Relaxed point defects in Ni15O16 (R-3m)

Each is one defect in a periodic cell, named by the atoms that it adds and removes. Nearby atoms may have rearranged, and its site needn't be the most stable one. Unless it was free, the lattice is the bulk crystal's, which may come from another functional.

One O vacancy (Ni45O47, net moment 2 μB), relaxed in r2SCAN:
92
Lattice="-2.9295 -1.6914 -9.5449 -8.7886 -5.0741 0 0 10.1482 0" pbc="T T T"
Ni -11.704 -1.692 -9.541
Ni -8.784 -1.702 -9.533
Ni -5.841 -1.695 -9.543
Ni -7.32 0.839 -9.538
Ni -4.383 0.835 -9.54
Ni -5.842 3.38 -9.539
O -10.226 -0.861 -8.36
O -4.35 -0.862 -8.38
O -8.788 1.69 -8.352
O -7.288 4.198 -8.365
O -2.92 6.774 -8.358
O -8.78 -3.445 -8.309
O -7.284 -0.833 -8.321
O -5.858 1.627 -8.308
O -2.929 1.693 -8.344
O -4.371 4.234 -8.332
O -10.197 4.256 -8.316
O -5.858 6.764 -8.348
Ni -8.798 -5.069 -7.176
Ni -5.874 0.002 -7.18
Ni -2.937 5.083 -7.183
Ni -7.3 -2.555 -7.09
Ni -10.293 -2.548 -7.08
Ni -4.414 -2.534 -7.113
Ni -8.81 0.026 -7.095
Ni -2.938 0.032 -7.094
Ni -10.231 2.521 -7.094
Ni -7.357 2.531 -7.101
Ni -4.363 2.522 -7.086
Ni -5.867 5.101 -7.104
O -5.859 -1.534 -6.078
O -10.369 0.789 -6.053
O -4.543 0.777 -6.051
O -8.786 3.541 -6.077
O -7.457 5.836 -6.074
O -10.198 -4.264 -6.02
O -8.794 -1.695 -5.959
O -2.931 -1.683 -5.963
O -7.297 0.805 -6.019
O -2.954 3.501 -6.015
O -4.335 5.91 -6.036
O -5.842 3.368 -5.927
Ni -8.817 -3.382 -4.772
Ni -7.337 -0.841 -4.783
Ni -4.387 -0.849 -4.762
Ni -1.479 -0.823 -4.773
Ni -5.952 1.652 -4.815
Ni -7.315 4.223 -4.757
Ni -1.469 4.223 -4.77
Ni -4.401 4.323 -4.819
Ni -2.937 6.776 -4.782
O -5.838 0.033 -3.584
O -2.945 5.039 -3.582
O -8.782 5.071 -3.593
O -7.419 -2.482 -3.515
O -4.3 -2.48 -3.503
O -8.791 -0.128 -3.485
O -2.963 -0.051 -3.517
O -7.181 2.565 -3.524
O -1.432 2.591 -3.513
O -5.812 4.935 -3.529
O -1.554 7.667 -3.516
Ni -5.864 -1.733 -2.457
Ni -1.488 0.858 -2.465
Ni -8.778 3.347 -2.467
Ni -7.284 5.927 -2.469
Ni -1.433 5.945 -2.457
Ni -8.787 -1.701 -2.369
Ni -2.921 -1.687 -2.369
Ni -7.349 0.844 -2.444
Ni -4.37 0.79 -2.396
Ni -5.837 3.37 -2.353
Ni -2.87 3.388 -2.398
Ni -4.406 5.941 -2.449
O -8.779 -3.366 -1.215
O -7.293 -0.843 -1.182
O -4.395 -0.848 -1.181
O -8.776 1.689 -1.204
O -5.817 1.677 -1.224
O -2.946 1.7 -1.234
O -7.311 4.227 -1.205
O -4.363 4.191 -1.226
O -1.459 4.223 -1.188
O -2.917 6.738 -1.187
O -5.849 6.756 -1.203
O -1.457 9.305 -1.208
Ni -7.318 -2.538 -0.004
Ni -7.317 2.535 -0.007
Ni -8.772 5.069 -0.018
Ni -5.849 5.068 -0.008
Ni -4.383 7.594 -0.001
Ni -1.457 7.611 -0.006
